Relaxed surfaces of TiPb3Mg4O12 (R3)

Miller indices refer to the conventional cell with roughly a = 5.3 Å, c = 28.3 Å. A slab's termination, or an adsorbate's site, needn't be the most stable one. Unless it was free, the lattice is the bulk crystal's, which may come from another functional.

A (11-20) slab (16 Mg, 48 O, 12 Pb and 4 Ti atoms), relaxed in r2SCAN+rVV10 with the first 31 atoms held:
80
Lattice="9.2282 0 0 3.0761 9.4174 0 0 0 24.9108" pbc="T T F"
O 7.552 8.296 10.425
O 1.367 3.475 10.456
Mg 3.076 0.351 11.148
Ti 9.228 1.995 11.148
Pb 6.152 2.765 11.148
Mg 3.076 4.402 11.148
Mg 9.228 4.946 11.148
Pb 6.152 6.69 11.148
Pb 3.076 7.48 11.148
Mg 9.228 9.173 11.148
O 7.676 1.187 11.855
O 10.91 5.843 11.892
O 4.417 5.843 11.983
O 1.388 1.187 12.139
O 4.778 1.187 12.114
O 7.743 5.843 12.233
O 9.143 3.475 12.678
O 6.078 8.296 12.722
O 3.332 3.475 12.974
O 9.44 8.296 12.961
O 5.981 3.475 13.12
O 2.938 8.296 13.089
Mg 7.69 0.351 13.812
Ti 4.614 1.995 13.812
Pb 1.538 2.765 13.812
Mg 7.69 4.402 13.812
Mg 4.614 4.946 13.812
Pb 10.766 6.69 13.812
Pb 7.69 7.48 13.812
Mg 4.614 9.173 13.812
O 3.062 1.187 14.519
O 5.838 7.867 7.42
O 9.033 3.158 7.461
O 9.341 8.471 7.643
O 3.368 3.588 7.733
O 2.839 8.497 7.727
O 5.907 3.442 7.829
Pb 10.794 6.969 8.32
Pb 7.576 7.621 8.381
Ti 4.663 2.378 8.533
Pb 1.511 2.796 8.451
Mg 7.707 4.212 8.484
Mg 4.659 5.063 8.499
Mg 4.62 8.993 8.474
Mg 7.684 0.397 8.645
O 2.96 1.178 8.882
O 9.043 5.881 8.859
O 6.389 5.734 9.248
O 3.111 5.934 9.45
O 9.386 1.134 9.529
O 5.975 1.248 9.506
O 4.482 3.515 10.07
O 10.65 8.268 10.104
O 7.955 3.502 10.345
O 4.84 8.28 10.327
O 6.303 5.854 14.542
O 9.024 5.847 14.623
O 9.418 1.13 14.657
O 6.032 1.174 14.7
O 3.149 5.837 14.836
O 4.522 3.456 15.352
O 10.722 8.25 15.439
O 1.289 3.519 15.817
O 7.912 3.532 15.819
O 7.523 8.293 15.809
O 4.864 8.212 15.911
Mg 3.118 0.488 16.427
Ti 9.311 1.852 16.378
Mg 3.039 4.449 16.372
Mg 9.232 9.216 16.385
Pb 6.152 2.616 16.494
Mg 9.249 5.138 16.493
Pb 6.278 6.507 16.571
Pb 3.076 7.28 16.577
O 7.722 1.122 17.037
O 1.426 1.198 17.235
O 10.981 5.825 17.228
O 4.877 1.165 17.251
O 4.468 5.724 17.303
O 7.839 5.869 17.636

A (11-20) slab (24 Mg, 72 O, 18 Pb and 6 Ti atoms), relaxed in r2SCAN+rVV10 with the first 45 atoms held:
120
Lattice="9.2282 0 0 3.0761 9.4174 0 0 0 30.2387" pbc="T T F"
O 1.388 1.187 12.139
O 4.778 1.187 12.114
O 7.743 5.843 12.233
O 9.143 3.475 12.678
O 6.078 8.296 12.722
O 3.332 3.475 12.974
O 9.44 8.296 12.961
O 5.981 3.475 13.12
O 2.938 8.296 13.089
Mg 7.69 0.351 13.812
Ti 4.614 1.995 13.812
Pb 1.538 2.765 13.812
Mg 7.69 4.402 13.812
Mg 4.614 4.946 13.812
Pb 10.766 6.69 13.812
Pb 7.69 7.48 13.812
Mg 4.614 9.173 13.812
O 3.062 1.187 14.519
O 6.296 5.843 14.556
O 9.031 5.843 14.647
O 6.002 1.187 14.803
O 9.392 1.187 14.778
O 3.129 5.843 14.897
O 4.529 3.475 15.342
O 10.692 8.296 15.386
O 7.946 3.475 15.638
O 4.826 8.296 15.625
O 1.367 3.475 15.784
O 7.552 8.296 15.753
Mg 3.076 0.351 16.476
Ti 9.228 1.995 16.476
Pb 6.152 2.765 16.476
Mg 3.076 4.402 16.476
Mg 9.228 4.946 16.476
Pb 6.152 6.69 16.476
Pb 3.076 7.48 16.476
Mg 9.228 9.173 16.476
O 7.676 1.187 17.183
O 10.91 5.843 17.22
O 4.417 5.843 17.311
O 4.778 1.187 17.442
O 1.388 1.187 17.466
O 7.743 5.843 17.561
O 9.143 3.475 18.006
O 6.078 8.296 18.05
O 5.837 7.927 7.375
O 9.015 3.119 7.467
O 9.341 8.476 7.615
O 2.832 8.508 7.731
O 3.369 3.566 7.751
O 5.892 3.41 7.854
Pb 10.786 6.974 8.299
Pb 7.57 7.615 8.316
Pb 1.514 2.807 8.437
Mg 7.688 4.196 8.472
Mg 4.637 5.026 8.525
Mg 4.612 8.998 8.471
Mg 7.676 0.399 8.649
Ti 4.665 2.359 8.61
O 9.028 5.878 8.809
O 2.954 1.183 8.94
O 6.38 5.744 9.192
O 3.08 5.926 9.431
O 9.391 1.126 9.532
O 5.982 1.223 9.536
O 4.505 3.502 10.125
O 10.613 8.266 10.097
O 7.961 3.502 10.333
O 4.818 8.271 10.316
O 7.515 8.291 10.365
O 1.356 3.49 10.451
Mg 3.05 0.342 11.106
Ti 9.267 1.996 11.135
Mg 9.229 4.932 11.132
Pb 6.173 6.684 11.101
Pb 3.043 7.488 11.132
Mg 9.165 9.158 11.15
Pb 6.217 2.72 11.204
Mg 3.027 4.419 11.168
O 7.688 1.184 11.879
O 4.408 5.842 11.927
O 10.893 5.849 11.869
O 3.338 3.48 18.296
O 9.427 8.286 18.319
O 2.949 8.277 18.424
O 5.989 3.485 18.452
Mg 7.715 0.328 19.097
Ti 4.641 2.003 19.126
Pb 1.55 2.756 19.117
Mg 4.645 4.952 19.137
Pb 10.77 6.69 19.141
Mg 7.692 4.411 19.176
Pb 7.66 7.475 19.187
Mg 4.623 9.123 19.204
O 3.064 1.171 19.806
O 6.306 5.851 19.909
O 9.423 1.122 19.975
O 6.052 1.175 20.019
O 9.024 5.854 19.966
O 3.16 5.836 20.166
O 4.529 3.453 20.682
O 10.735 8.245 20.775
O 1.294 3.513 21.123
O 7.925 3.538 21.152
O 4.866 8.205 21.236
O 7.524 8.301 21.171
Mg 3.136 0.507 21.741
Ti 9.322 1.851 21.691
Mg 3.041 4.438 21.689
Mg 9.251 9.226 21.708
Pb 6.164 2.617 21.817
Mg 9.255 5.133 21.827
Pb 6.277 6.513 21.943
Pb 3.073 7.268 21.908
O 7.734 1.129 22.364
O 1.441 1.201 22.548
O 4.889 1.171 22.575
O 10.987 5.805 22.562
O 4.467 5.726 22.652
O 7.849 5.866 22.981
